Relaxed structures from a DFT study of Pt on Ta's site in Ta2O5 (C2/c)

They can include metastable forms and reference structures, such as a clean host or a free molecule. Learned potentials proposed many of the starting structures, and made any amorphous part.

A periodic cell (O120PtTa47, charge +2, atomic moments summing to 2.7 μB), relaxed in r2SCAN:
168
Lattice="-12.8228 0 -0.0563 -3.7247 7.3006 -10.7666 -3.7247 -7.3006 -10.7666" pbc="T T T"
O -17.868 -0.295 -20.855
O -7.714 0.488 -20.145
O -10.557 -0.351 -19.547
O -13.071 0.28 -19.024
O -16.002 -0.263 -18.736
O -12.071 -2.082 -18.173
O -18.504 0.386 -18.242
Ta -10.233 -1.211 -17.59
Ta -16.589 1.246 -17.596
O -8.461 -0.492 -17.498
Ta -13.058 1.241 -17.456
O -14.84 1.967 -17.544
Ta -6.711 -1.249 -17.383
O -17.667 -2.08 -16.892
O -11.249 0.348 -16.86
O -17.657 2.772 -16.907
O -13.77 -0.259 -16.359
O -7.37 -2.725 -16.297
O -7.345 2.155 -16.316
O -16.639 0.268 -16.052
O -10.233 -2.167 -16.015
O -10.229 2.709 -16.034
O -12.749 -2.767 -15.489
O -6.328 -0.341 -15.486
O -12.739 2.087 -15.501
Ta -10.915 -3.666 -14.91
O -15.538 -1.935 -14.85
Ta -17.321 -1.245 -14.934
Ta -10.894 1.214 -14.912
O -15.539 2.917 -14.863
Ta -17.309 3.631 -14.943
O -9.139 -4.379 -14.8
Ta -13.77 -1.207 -14.793
O -9.126 0.496 -14.819
Ta -13.759 3.621 -14.771
Ta -7.364 -3.689 -14.708
Ta -7.35 1.204 -14.732
O -11.918 -0.341 -14.174
O -5.51 2.09 -14.156
O -11.939 4.534 -14.17
O -5.509 -2.787 -14.143
O -14.426 0.279 -13.655
O -14.465 5.134 -13.665
O -14.448 -4.616 -13.599
O -8.014 -2.167 -13.613
O -8.021 2.705 -13.622
O -17.32 -5.14 -13.375
O -17.319 -0.268 -13.376
O -17.315 4.599 -13.378
O -10.923 -2.694 -13.338
O -10.915 2.179 -13.343
O -7.003 -4.523 -12.775
O -13.426 -2.063 -12.826
O -7 0.344 -12.793
O -13.426 2.791 -12.812
O -7.007 5.209 -12.787
Ta -11.542 -1.153 -12.254
Ta -11.578 -6.087 -12.242
Ta -5.156 -3.641 -12.203
Ta -5.165 1.242 -12.201
O -16.21 1.945 -12.168
Ta -11.589 3.681 -12.226
Ta -5.175 6.094 -12.201
O -9.814 -5.372 -12.107
Ta -14.385 -3.546 -12.101
O -16.199 -2.951 -12.141
O -9.782 -0.478 -12.131
Ta -14.436 1.24 -12.08
O -9.809 4.376 -12.132
Ta -14.461 6.094 -12.114
Ta -8.021 -6.07 -12.031
Ta -8 -1.198 -12.044
Ta -8.031 3.664 -12.047
O -12.671 -4.55 -11.472
O -6.176 -2.102 -11.459
O -12.586 0.356 -11.5
O -6.185 2.78 -11.464
O -12.618 5.238 -11.462
O -15.093 -0.276 -10.965
O -15.146 -5.199 -10.887
O -8.69 -2.703 -10.936
O -8.693 2.167 -10.928
O -15.102 4.648 -10.927
O -8.695 7.032 -10.923
O -11.606 -2.162 -10.685
O -11.59 2.714 -10.659
O -11.663 -7.025 -10.637
O -5.099 -4.635 -10.636
O -5.167 0.27 -10.636
O -5.169 5.136 -10.629
O -7.634 -5.207 -10.092
O -14.123 -2.82 -10.13
O -7.675 -0.346 -10.1
O -14.096 2.094 -10.132
O -7.674 4.521 -10.1
Ta -12.225 -3.635 -9.568
Ta -5.798 -6.111 -9.516
O -10.467 -4.373 -9.465
Ta -5.836 -1.222 -9.51
O -10.474 0.497 -9.456
Ta -12.248 1.202 -9.544
Ta -5.838 3.626 -9.515
Ta -12.211 6.03 -9.522
Ta -8.681 -3.663 -9.367
O -4.063 -1.937 -9.422
Ta -15.118 -1.222 -9.384
Ta -8.694 1.201 -9.359
O -4.058 2.927 -9.427
Ta -15.108 3.626 -9.383
O -10.454 5.359 -9.428
Ta -8.662 6.067 -9.355
Pt -15.037 -6.074 -9.254
O -13.278 -5.228 -8.81
O -6.851 -2.778 -8.779
O -13.267 -0.35 -8.817
O -6.856 2.088 -8.773
O -13.266 4.523 -8.802
O -2.978 -4.587 -8.249
O -9.359 -2.17 -8.247
O -2.958 0.273 -8.22
O -9.366 2.701 -8.238
O -2.951 5.139 -8.209
O -5.817 -5.131 -7.955
O -12.257 -2.709 -7.984
O -12.259 2.167 -7.975
O -5.841 -0.266 -7.938
O -5.841 4.594 -7.943
O -8.323 -4.517 -7.421
O -14.762 -2.091 -7.448
O -8.352 0.346 -7.411
O -14.768 2.785 -7.443
Ta -12.924 -1.191 -6.863
Ta -12.92 3.663 -6.852
Ta -6.502 -3.618 -6.833
O -11.145 -0.496 -6.775
Ta -6.515 1.237 -6.826
O -11.146 4.378 -6.767
O -4.72 -2.923 -6.747
Ta -9.369 -1.196 -6.681
O -4.738 1.943 -6.733
Ta -9.369 3.67 -6.674
Ta -2.95 -3.617 -6.622
Ta -2.964 1.24 -6.646
O -7.521 -2.084 -6.087
O -13.941 0.346 -6.126
O -7.534 2.78 -6.078
O -10.03 -2.704 -5.565
O -3.629 -0.267 -5.53
O -10.047 2.18 -5.542
O -12.929 -2.169 -5.302
O -6.521 0.276 -5.25
O -12.93 2.702 -5.284
O -2.618 -2.788 -4.726
O -9.03 -0.34 -4.725
O -2.617 2.084 -4.697
Ta -7.183 -1.235 -4.152
Ta -13.597 1.191 -4.176
O -5.41 -1.937 -4.051
O -11.821 0.485 -4.085
Ta -3.633 -1.227 -3.959
Ta -10.051 1.195 -3.99
O -1.795 -0.351 -3.385
O -8.21 2.09 -3.38
O -4.3 0.271 -2.838
O -7.193 -0.278 -2.56
O -9.712 0.341 -2.034
O -12.502 -0.473 -1.394
O -2.458 0.344 -0.687

A periodic cell (O50PtTa19, charge +3, net moment 2 μB), relaxed in HSE06:
70
Lattice="6.4114 -7.3006 0.0282 -7.7548 -2.4335 5.341 -5.068 -7.3006 -5.3974" pbc="T T T"
Ta -0.913 -13.317 -4.163
Ta -3.651 -10.881 -3.976
O -5.339 -6.795 -3.865
Pt -3.546 -6.044 -3.748
O -1.789 -14.928 -3.353
O -1.77 -10.077 -3.371
O 2.122 -11.87 -2.802
O -4.277 -9.425 -2.846
O -0.761 -12.427 -2.586
O -7.212 -10.01 -2.575
O -0.794 -7.571 -2.562
O -3.276 -11.798 -2.074
O 3.151 -9.391 -2.005
O -3.302 -6.916 -2.049
Ta -7.89 -8.527 -1.506
O -6.058 -12.734 -1.352
Ta -1.391 -10.873 -1.446
Ta -1.361 -6.066 -1.41
Ta -4.23 -13.249 -1.343
O 0.366 -10.233 -1.328
O -6.12 -7.862 -1.315
Ta 2.146 -6.088 -1.31
O 0.378 -5.357 -1.343
Ta 2.153 -10.923 -1.193
Ta -4.361 -8.582 -1.211
O -2.583 -14.305 -0.676
O -8.891 -11.829 -0.707
O -2.454 -9.396 -0.713
O 3.969 -6.963 -0.671
O -2.434 -4.533 -0.681
O -4.964 -10.077 -0.185
O -4.938 -5.161 -0.182
O 1.47 -7.534 -0.127
O 1.463 -2.602 -0.109
O -5.002 -14.946 -0.008
O -7.808 -14.371 0.074
O -1.49 -11.929 0.068
O -8.072 -9.475 0.102
O -1.448 -7.047 0.121
O -1.446 -2.164 0.133
O -3.989 -12.577 0.637
O -3.953 -7.666 0.625
O -3.952 -2.773 0.638
O -10.414 -10.003 0.681
O 2.472 -5.176 0.694
Ta -8.439 -11.02 1.244
Ta -2.099 -8.536 1.247
Ta -8.498 -6.079 1.184
Ta -2.11 -3.674 1.246
O -6.708 -11.682 1.339
O -0.332 -9.232 1.321
O -6.748 -6.803 1.273
Ta -4.913 -10.993 1.443
Ta 1.42 -8.508 1.419
Ta -4.96 -6.129 1.37
O -0.323 -4.335 1.352
O -3.132 -10.09 1.967
O -9.552 -7.65 1.995
O -3.141 -5.202 1.994
O -5.647 -9.477 2.482
O -5.685 -4.617 2.453
O 0.771 -7.057 2.592
O -8.529 -5.129 2.749
O -2.131 -7.564 2.791
O -4.622 -6.962 3.33
O -4.647 -2.107 3.31
Ta -2.756 -10.952 3.938
Ta -2.78 -6.072 3.916
O -0.991 -10.242 4.045
Ta -5.629 -3.663 3.971

A periodic cell (O50PtTa19, charge +2, net moment 3 μB), relaxed in HSE06:
70
Lattice="6.4114 -7.3006 0.0282 -7.7548 -2.4335 5.341 -5.068 -7.3006 -5.3974" pbc="T T T"
Ta -0.747 -13.392 -4.117
Ta -3.619 -10.943 -3.994
O -5.343 -6.791 -3.999
Pt -3.59 -6.053 -3.799
O -1.777 -14.936 -3.351
O -1.774 -10.067 -3.371
O 2.085 -11.89 -2.799
O -4.274 -9.464 -2.841
O -0.793 -12.412 -2.576
O -7.211 -10.012 -2.579
O -0.795 -7.561 -2.58
O -3.286 -11.799 -2.058
O 3.148 -9.396 -2
O -3.32 -6.909 -2.042
Ta -7.871 -8.523 -1.492
Ta -1.398 -10.893 -1.445
Ta -1.395 -6.068 -1.43
Ta -4.226 -13.264 -1.319
O -6.057 -12.742 -1.335
O 0.358 -10.237 -1.328
Ta -4.321 -8.545 -1.266
O -6.106 -7.852 -1.345
O 0.361 -5.373 -1.343
Ta 2.145 -10.931 -1.214
Ta 2.145 -6.066 -1.25
O -2.552 -14.296 -0.677
O -8.885 -11.827 -0.703
O -2.459 -9.389 -0.712
O 3.967 -6.965 -0.651
O -2.443 -4.529 -0.688
O -4.961 -10.027 -0.162
O -4.949 -5.145 -0.162
O -5.045 -14.937 -0.052
O 1.459 -7.537 -0.11
O 1.468 -2.609 -0.105
O -7.819 -14.37 0.082
O -1.492 -11.921 0.086
O -8.029 -9.478 0.103
O -1.456 -7.043 0.104
O -1.448 -2.172 0.131
O -3.985 -12.548 0.647
O -3.949 -7.657 0.632
O -3.951 -2.773 0.646
O -10.45 -9.999 0.67
O 2.488 -5.177 0.687
Ta -8.443 -11.018 1.239
Ta -2.102 -8.537 1.241
Ta -8.514 -6.082 1.199
Ta -2.105 -3.678 1.246
O -6.708 -11.673 1.34
O -0.328 -9.218 1.324
O -6.755 -6.798 1.281
O -0.32 -4.341 1.34
Ta -4.922 -10.954 1.435
Ta 1.436 -8.514 1.427
Ta -4.963 -6.136 1.372
O -3.119 -10.082 1.979
O -9.584 -7.643 1.97
O -3.137 -5.204 1.995
O -5.621 -9.474 2.535
O -5.673 -4.619 2.461
O 0.778 -7.063 2.611
O -2.131 -7.556 2.784
O -8.538 -5.137 2.761
O -4.62 -6.953 3.337
O -4.645 -2.108 3.333
Ta -2.773 -10.948 3.945
Ta -2.784 -6.076 3.919
O -1 -10.25 4.005
Ta -5.645 -3.664 3.981

A periodic cell (O50PtTa19, charge +1, net moment 2 μB), relaxed in HSE06:
70
Lattice="6.4114 -7.3006 0.0282 -7.7548 -2.4335 5.341 -5.068 -7.3006 -5.3974" pbc="T T T"
Ta -0.681 -13.431 -4.116
Ta -3.613 -10.956 -4.009
O -5.353 -6.792 -4.023
Pt -3.53 -6.086 -3.822
O -1.777 -14.939 -3.366
O -1.793 -10.064 -3.376
O 2.119 -11.921 -2.821
O -4.285 -9.479 -2.835
O -0.789 -12.41 -2.576
O -7.205 -10.006 -2.59
O -0.804 -7.554 -2.563
O -3.307 -6.926 -2.06
O -3.296 -11.806 -2.048
O 3.13 -9.406 -2.004
Ta -1.402 -10.911 -1.472
Ta -7.864 -8.521 -1.487
O -6.095 -7.835 -1.359
Ta -1.392 -6.062 -1.415
Ta -4.244 -13.27 -1.316
O -6.065 -12.735 -1.339
O 0.359 -10.245 -1.341
Ta -4.319 -8.543 -1.273
O 0.363 -5.372 -1.33
Ta 2.136 -10.946 -1.235
Ta 2.149 -6.064 -1.224
O -2.558 -14.295 -0.671
O -8.885 -11.825 -0.704
O -2.46 -9.388 -0.712
O 3.966 -6.965 -0.65
O -2.446 -4.531 -0.694
O -4.966 -10.02 -0.157
O -4.95 -5.138 -0.161
O -4.947 -14.945 -0.057
O 1.458 -7.547 -0.105
O 1.438 -2.683 -0.149
O -7.828 -14.362 0.08
O -1.494 -11.913 0.082
O -7.899 -9.464 0.089
O -1.461 -7.04 0.113
O -1.459 -2.173 0.117
O -3.959 -7.639 0.64
O -3.959 -2.777 0.639
O -3.995 -12.542 0.657
O -10.415 -10.057 0.651
O 2.481 -5.184 0.687
Ta -8.533 -10.951 1.215
Ta -2.124 -8.542 1.245
Ta -8.524 -6.076 1.196
Ta -2.111 -3.673 1.244
O -6.761 -11.634 1.326
O -0.336 -9.203 1.329
O -6.754 -6.772 1.293
O -0.331 -4.343 1.34
Ta -4.984 -10.96 1.428
Ta 1.442 -8.523 1.438
Ta -4.968 -6.098 1.404
O -3.137 -10.081 1.981
O -9.53 -7.658 1.968
O -3.129 -5.202 1.993
O -5.636 -4.606 2.528
O -5.621 -9.475 2.556
O 0.775 -7.052 2.604
O -2.136 -7.554 2.785
O -8.544 -5.136 2.763
O -4.618 -6.958 3.34
O -4.639 -2.098 3.344
Ta -2.789 -10.947 3.929
Ta -2.798 -6.072 3.935
O -1.022 -10.241 3.996
Ta -5.665 -3.623 4.072

A periodic cell (O50PtTa19, net moment 1 μB), relaxed in HSE06:
70
Lattice="6.4114 -7.3006 0.0282 -7.7548 -2.4335 5.341 -5.068 -7.3006 -5.3974" pbc="T T T"
Ta -0.674 -13.447 -4.125
O -5.357 -6.772 -4.053
Ta -3.621 -10.974 -3.996
Pt -3.524 -6.069 -3.829
O -1.776 -14.95 -3.379
O -1.801 -10.077 -3.375
O 2.117 -11.902 -2.805
O -4.292 -9.489 -2.827
O -0.79 -12.427 -2.576
O -7.199 -10.01 -2.597
O -0.804 -7.554 -2.57
O -3.301 -11.826 -2.03
O 3.123 -9.392 -2.003
O -3.3 -6.934 -2.032
Ta -1.423 -10.939 -1.475
Ta -7.857 -8.522 -1.483
O -6.087 -7.827 -1.378
Ta -1.426 -6.066 -1.424
Ta -4.26 -13.318 -1.287
O -6.066 -12.744 -1.328
Ta 2.117 -10.944 -1.255
O 0.336 -10.25 -1.346
Ta -4.306 -8.521 -1.283
O 0.344 -5.383 -1.338
Ta 2.129 -6.064 -1.222
O -2.523 -14.297 -0.679
O -8.878 -11.834 -0.716
O -2.461 -9.392 -0.706
O 3.961 -6.96 -0.652
O -2.453 -4.528 -0.695
O -5.008 -14.965 -0.145
O -4.964 -9.999 -0.147
O 1.454 -7.558 -0.109
O -4.963 -5.124 -0.143
O 1.434 -2.701 -0.139
O -7.863 -14.347 0.09
O -1.489 -11.914 0.093
O -7.86 -9.467 0.081
O -1.464 -7.041 0.111
O -1.464 -2.171 0.113
O -10.368 -10.088 0.608
O -3.961 -2.778 0.644
O -3.99 -12.528 0.661
O -3.961 -7.631 0.65
O 2.452 -5.195 0.684
Ta -8.572 -10.94 1.207
Ta -2.131 -8.544 1.242
Ta -8.531 -6.085 1.198
Ta -2.121 -3.674 1.239
O -6.773 -11.626 1.311
O -0.34 -9.199 1.335
O -6.758 -6.772 1.302
O -0.343 -4.351 1.339
Ta -5.002 -10.962 1.416
Ta 1.447 -8.53 1.441
Ta -4.975 -6.085 1.413
O -3.138 -10.078 1.984
O -9.526 -7.65 1.956
O -3.127 -5.206 1.994
O -5.625 -9.474 2.558
O 0.783 -7.052 2.597
O -5.624 -4.609 2.553
O -2.14 -7.557 2.785
O -8.549 -5.137 2.766
O -4.624 -6.963 3.348
O -4.629 -2.097 3.336
Ta -2.801 -10.948 3.921
Ta -2.807 -6.08 3.938
O -1.029 -10.254 3.995
Ta -5.668 -3.609 4.107

A periodic cell (O50PtTa19, charge -1), relaxed in HSE06:
70
Lattice="6.4114 -7.3006 0.0282 -7.7548 -2.4335 5.341 -5.068 -7.3006 -5.3974" pbc="T T T"
Ta -0.657 -13.439 -4.138
O -5.348 -6.765 -4.073
Ta -3.625 -11.009 -3.949
Pt -3.515 -6.064 -3.827
O -1.761 -14.951 -3.389
O -1.797 -10.071 -3.376
O 2.122 -11.891 -2.808
O -4.29 -9.487 -2.822
O -0.77 -12.437 -2.582
O -7.188 -10.001 -2.606
O -0.803 -7.548 -2.573
O -3.288 -11.85 -2.02
O 3.123 -9.386 -2
O -3.293 -6.938 -2
Ta -1.475 -10.983 -1.478
Ta -7.856 -8.505 -1.476
O -6.096 -12.671 -1.382
O 0.312 -10.273 -1.36
O -6.076 -7.827 -1.379
Ta -1.436 -6.06 -1.425
Ta 2.089 -10.937 -1.26
Ta -4.3 -8.515 -1.282
O 0.344 -5.391 -1.338
Ta -4.359 -13.476 -1.198
Ta 2.129 -6.065 -1.227
O -2.429 -14.262 -0.688
O -8.873 -11.825 -0.716
O -2.461 -9.394 -0.695
O 3.969 -6.959 -0.662
O -2.456 -4.526 -0.699
O -4.968 -14.872 -0.16
O -4.963 -9.987 -0.137
O 1.466 -7.572 -0.128
O -4.963 -5.124 -0.138
O 1.451 -2.701 -0.097
O -7.869 -14.331 0.082
O -1.458 -11.895 0.124
O -7.849 -9.467 0.08
O -1.453 -7.035 0.114
O -1.46 -2.167 0.112
O -10.349 -10.077 0.601
O -3.958 -2.777 0.642
O -3.961 -12.501 0.671
O -3.955 -7.627 0.658
O 2.458 -5.208 0.679
Ta -8.57 -10.942 1.209
Ta -2.124 -8.543 1.239
Ta -8.521 -6.083 1.194
Ta -2.127 -3.662 1.238
O -6.766 -11.625 1.308
O -0.336 -9.197 1.336
O -6.748 -6.774 1.317
O -0.349 -4.349 1.321
Ta -4.994 -10.965 1.411
Ta -4.974 -6.081 1.423
Ta 1.447 -8.508 1.451
O -3.13 -10.073 1.989
O -9.509 -7.638 1.959
O -3.132 -5.199 1.989
O -5.617 -9.471 2.553
O 0.791 -7.043 2.557
O -5.622 -4.611 2.569
O -2.136 -7.551 2.781
O -8.54 -5.135 2.77
O -4.626 -6.965 3.344
O -4.617 -2.102 3.334
Ta -2.796 -10.952 3.918
Ta -2.791 -6.06 3.931
O -1.023 -10.255 3.999
Ta -5.667 -3.616 4.135

A periodic cell (O50PtTa19, charge -3), relaxed in HSE06:
70
Lattice="6.4114 -7.3006 0.0282 -7.7548 -2.4335 5.341 -5.068 -7.3006 -5.3974" pbc="T T T"
Ta -0.763 -13.481 -4.159
O -5.732 -7.151 -4.151
Ta -3.656 -11.031 -3.932
Pt -3.468 -6.183 -3.771
O -1.804 -10.098 -3.415
O -1.892 -14.959 -3.325
O 2.181 -11.948 -2.77
O -4.321 -9.515 -2.82
O -0.74 -12.468 -2.554
O -7.196 -9.975 -2.627
O -0.809 -7.6 -2.585
O -3.276 -11.865 -2.037
O 3.153 -9.389 -2.005
O -3.315 -7.026 -1.923
Ta -1.558 -6.073 -1.573
Ta -1.437 -11 -1.532
Ta -7.88 -8.501 -1.473
O 0.334 -10.237 -1.438
O -6.102 -7.845 -1.355
O -6.095 -12.706 -1.332
Ta 2.099 -10.947 -1.286
Ta -4.338 -8.571 -1.263
Ta 2.043 -6.059 -1.228
O 0.291 -5.467 -1.228
Ta -4.355 -13.53 -1.14
O -2.397 -14.23 -0.655
O -8.854 -11.87 -0.717
O -2.485 -9.416 -0.704
O 3.878 -6.962 -0.695
O -2.475 -4.542 -0.681
O -4.897 -14.904 -0.099
O -4.991 -10.024 -0.132
O 1.443 -7.61 -0.112
O -4.945 -5.091 -0.131
O 1.417 -2.724 -0.095
O -1.467 -2.219 0.049
O -7.863 -14.38 0.082
O -1.333 -11.781 0.111
O -7.847 -9.492 0.074
O -1.464 -7.037 0.092
O -10.3 -10.168 0.606
O -3.91 -12.478 0.681
O -3.983 -7.636 0.654
O 2.36 -5.219 0.653
O -3.969 -2.772 0.663
Ta -8.539 -10.985 1.186
Ta -2.103 -8.486 1.158
O -6.674 -6.707 1.246
Ta -8.454 -5.96 1.196
Ta -2.141 -3.653 1.217
O -6.731 -11.664 1.308
O -0.361 -9.24 1.344
Ta -4.938 -6.065 1.427
O -0.376 -4.358 1.359
Ta -4.971 -10.949 1.462
Ta 1.414 -8.528 1.467
O -3.175 -10.01 1.999
O -3.104 -5.198 2.005
O -9.016 -7.401 2.182
O -5.701 -9.482 2.542
O 0.726 -7.079 2.599
O -5.598 -4.606 2.592
O -8.447 -4.913 2.723
O -2.142 -7.56 2.769
O -4.651 -6.98 3.345
O -4.628 -2.12 3.37
Ta -2.765 -10.871 3.934
Ta -2.777 -6.113 3.934
O -0.992 -10.185 4.049
Ta -5.669 -3.634 4.176

A periodic cell (O50PtTa19, charge -2, net moment 1 μB), relaxed in HSE06:
70
Lattice="6.4114 -7.3006 0.0282 -7.7548 -2.4335 5.341 -5.068 -7.3006 -5.3974" pbc="T T T"
Ta -0.706 -13.462 -4.135
O -5.534 -6.958 -4.085
Ta -3.642 -11.02 -3.934
Pt -3.519 -6.136 -3.833
O -1.823 -14.961 -3.358
O -1.797 -10.082 -3.389
O 2.127 -11.919 -2.802
O -4.302 -9.491 -2.818
O -0.758 -12.452 -2.557
O -7.191 -9.991 -2.608
O -0.798 -7.567 -2.572
O -3.283 -11.848 -2.032
O 3.137 -9.398 -2.001
O -3.282 -6.972 -1.976
Ta -1.465 -11 -1.491
Ta -7.864 -8.505 -1.465
Ta -1.452 -6.06 -1.452
O -6.095 -12.682 -1.359
O 0.321 -10.262 -1.386
O -6.084 -7.837 -1.353
Ta 2.093 -10.952 -1.285
Ta -4.3 -8.523 -1.278
O 0.338 -5.404 -1.291
Ta -4.36 -13.509 -1.173
Ta 2.111 -6.067 -1.227
O -2.422 -14.259 -0.668
O -8.86 -11.853 -0.716
O -2.468 -9.397 -0.691
O 3.932 -6.962 -0.671
O -2.463 -4.538 -0.684
O -4.961 -14.9 -0.168
O -4.962 -9.998 -0.13
O 1.458 -7.59 -0.119
O -4.959 -5.118 -0.135
O 1.437 -2.711 -0.094
O -7.868 -14.357 0.091
O -1.424 -11.861 0.121
O -7.846 -9.483 0.082
O -1.451 -7.041 0.121
O -1.467 -2.189 0.092
O -10.318 -10.13 0.594
O -3.946 -12.507 0.677
O -3.961 -7.631 0.664
O 2.402 -5.21 0.666
O -3.964 -2.781 0.658
Ta -8.561 -10.964 1.211
Ta -2.114 -8.536 1.217
Ta -8.506 -6.061 1.218
Ta -2.146 -3.659 1.238
O -6.751 -11.646 1.307
O -0.346 -9.225 1.347
O -6.723 -6.756 1.313
O -0.366 -4.348 1.338
Ta -4.986 -10.966 1.428
Ta -4.961 -6.078 1.422
Ta 1.438 -8.52 1.46
O -3.148 -10.054 2
O -3.122 -5.206 2
O -9.329 -7.551 2.072
O -5.65 -9.484 2.551
O 0.765 -7.055 2.567
O -5.608 -4.615 2.579
O -2.137 -7.562 2.782
O -8.493 -5.047 2.758
O -4.631 -6.978 3.348
O -4.622 -2.114 3.354
Ta -2.782 -10.923 3.93
Ta -2.781 -6.085 3.941
O -1.011 -10.229 4.025
Ta -5.667 -3.629 4.155

A periodic cell (O50PtTa19, charge -3, net moment 2 μB), relaxed in HSE06:
70
Lattice="6.4114 -7.3006 0.0282 -7.7548 -2.4335 5.341 -5.068 -7.3006 -5.3974" pbc="T T T"
Ta -0.712 -13.455 -4.139
O -5.547 -6.951 -4.083
Ta -3.639 -11.013 -3.929
Pt -3.573 -6.132 -3.86
O -1.807 -14.961 -3.353
O -1.778 -10.089 -3.398
O 2.052 -11.788 -2.787
O -4.284 -9.472 -2.828
O -0.755 -12.448 -2.554
O -7.182 -9.995 -2.596
O -0.807 -7.574 -2.575
O -3.264 -11.803 -2.059
O 3.143 -9.371 -1.984
O -3.277 -7.001 -1.813
Ta -1.458 -10.999 -1.479
Ta -7.861 -8.505 -1.466
Ta -1.494 -6.082 -1.454
O -6.101 -12.632 -1.397
Ta 2.079 -10.928 -1.251
O 0.298 -10.229 -1.328
Ta -4.299 -8.525 -1.263
O -6.085 -7.834 -1.343
O 0.322 -5.425 -1.309
Ta -4.374 -13.492 -1.205
Ta 2.094 -6.068 -1.227
O -8.83 -11.87 -0.755
O -2.435 -14.263 -0.673
O -2.462 -9.41 -0.676
O 3.939 -6.961 -0.673
O -2.465 -4.526 -0.681
O -5.025 -14.896 -0.348
O -4.95 -10.011 -0.114
O 1.469 -7.603 -0.136
O -4.956 -5.127 -0.127
O 1.446 -2.73 -0.113
O -7.863 -14.351 0.09
O -1.44 -11.885 0.121
O -7.834 -9.478 0.082
O -1.426 -7.038 0.141
O -1.462 -2.185 0.101
O -10.26 -10.224 0.543
O -3.96 -12.528 0.669
O -3.963 -7.657 0.707
O 2.398 -5.211 0.656
O -3.946 -2.761 0.712
Ta -8.565 -10.97 1.2
Ta -2.114 -8.539 1.217
Ta -8.526 -6.087 1.222
Ta -2.148 -3.659 1.244
O -6.74 -11.656 1.292
O -6.736 -6.77 1.314
O -0.361 -4.337 1.333
Ta -4.988 -10.983 1.436
O -0.339 -9.224 1.361
Ta -4.97 -6.089 1.433
Ta 1.434 -8.501 1.469
O -3.126 -10.068 2.004
O -3.11 -5.22 1.986
O -9.369 -7.57 2.056
O -5.643 -9.486 2.548
O 0.795 -6.994 2.498
O -5.594 -4.631 2.566
O -2.125 -7.575 2.787
O -8.512 -5.077 2.764
O -4.63 -6.986 3.348
O -4.625 -2.101 3.351
Ta -2.786 -10.928 3.929
Ta -2.762 -6.09 3.932
O -1.005 -10.257 4.014
Ta -5.652 -3.641 4.157

A periodic cell (O50PtTa19, charge +3), relaxed in DD-RSH-CAM:
70
Lattice="6.4114 -7.3006 0.0282 -7.7548 -2.4335 5.341 -5.068 -7.3006 -5.3974" pbc="T T T"
Ta -0.927 -13.284 -4.14
O -5.298 -6.796 -4.089
Ta -3.657 -10.852 -3.939
Pt -3.522 -6.025 -3.789
O -1.761 -10.057 -3.358
O -1.777 -14.914 -3.345
O 2.118 -11.872 -2.798
O -4.23 -9.393 -2.817
O -0.776 -12.413 -2.566
O -7.215 -9.993 -2.587
O -0.935 -7.534 -2.585
O -3.288 -11.794 -2.06
O 3.14 -9.403 -1.999
O -3.32 -6.889 -2.041
Ta -7.898 -8.528 -1.5
Ta -1.408 -10.895 -1.439
Ta -1.305 -6.01 -1.403
Ta -4.233 -13.285 -1.332
O -6.058 -12.774 -1.333
O 0.351 -10.265 -1.305
O -6.118 -7.874 -1.341
Ta 2.196 -6.112 -1.3
O 0.419 -5.366 -1.312
Ta 2.124 -10.962 -1.207
Ta -4.434 -8.724 -1.102
O -2.573 -14.307 -0.664
O -8.876 -11.836 -0.686
O -2.49 -9.416 -0.677
O 3.968 -6.963 -0.668
O -2.434 -4.544 -0.685
O -4.955 -14.97 -0.163
O -5.06 -10.165 -0.175
O -4.915 -5.174 -0.171
O 1.489 -7.533 -0.12
O 1.491 -2.579 -0.078
O -7.815 -14.384 0.064
O -1.49 -11.936 0.067
O -8.046 -9.489 0.09
O -1.466 -7.047 0.089
O -1.46 -2.172 0.105
O -10.414 -9.978 0.626
O -3.98 -7.685 0.597
O -3.946 -2.769 0.639
O -3.971 -12.54 0.654
O 2.484 -5.154 0.714
Ta -8.447 -11.011 1.235
Ta -2.088 -8.524 1.224
Ta -8.505 -6.077 1.193
Ta -2.133 -3.65 1.243
O -0.326 -9.191 1.32
O -6.74 -6.77 1.286
O -6.722 -11.647 1.412
Ta 1.438 -8.503 1.417
Ta -4.957 -6.128 1.388
O -0.332 -4.275 1.35
Ta -4.9 -11.053 1.52
O -3.151 -10.073 1.977
O -9.538 -7.622 2.004
O -3.138 -5.195 2.002
O -5.634 -9.472 2.496
O -5.658 -4.633 2.469
O 0.805 -7.04 2.579
O -8.547 -5.117 2.744
O -2.148 -7.548 2.76
O -4.61 -6.97 3.32
O -4.64 -2.116 3.306
Ta -2.744 -10.947 3.936
Ta -2.776 -6.083 3.908
O -0.984 -10.272 4.01
Ta -5.628 -3.673 3.979
